Relaxed structures: Fm-3m Ca(100) on R32 Ni3S2(10-11)

1 cell of Ca(100) on 1 of Ni3S2(10-11), with [01-1] along [1-10-1]; the film is strained by +2.9% and +1.9% in the plane and −4.0% along its normal. The learned potential PET-MAD placed the film on the substrate, for up to three pairs of terminations. DFT then relaxed up to 6 Å on each side of the interface, with the rest of the substrate held and the rest of the film rigid, and the same atoms of each slab alone.

The interface (Ca5Ni9S6), relaxed in r2SCAN+rVV10:
20
Lattice="4.0214 0 0 0.039 4.0212 0 0 0 35.84" pbc="T T F"
S 1.015 1.051 6.91
Ni 3.016 0.219 7.043
Ni 1.098 3.072 7.903
S 3.122 3.098 8.934
Ni 0.121 1.109 9
Ni 3.055 0.044 10.933
S 1.067 1.042 10.978
Ni 1.094 3.034 11.957
S 3.109 3.02 12.915
Ni 3.984 1.049 13.002
Ni 1.902 0.1 14.265
Ni 3.022 2.159 15.151
S 0.916 1.357 15.622
Ni 1.036 3.343 16.396
Ca 2.913 1.23 17.886
S 0.904 3.253 18.617
Ca 0.603 3.403 21.234
Ca 2.552 1.412 23.992
Ca 0.56 3.418 26.655
Ca 2.553 1.404 29.267

The strained slab of Fm-3m Ca(100) alone (Ca5), relaxed in r2SCAN+rVV10:
5
Lattice="4.0214 0 0 0.039 4.0212 0 0 0 24" pbc="T T F"
Ca 1.948 1.664 6.739
Ca 3.976 3.681 9.337
Ca 1.949 1.675 11.987
Ca 3.978 3.681 14.649
Ca 1.949 1.668 17.261
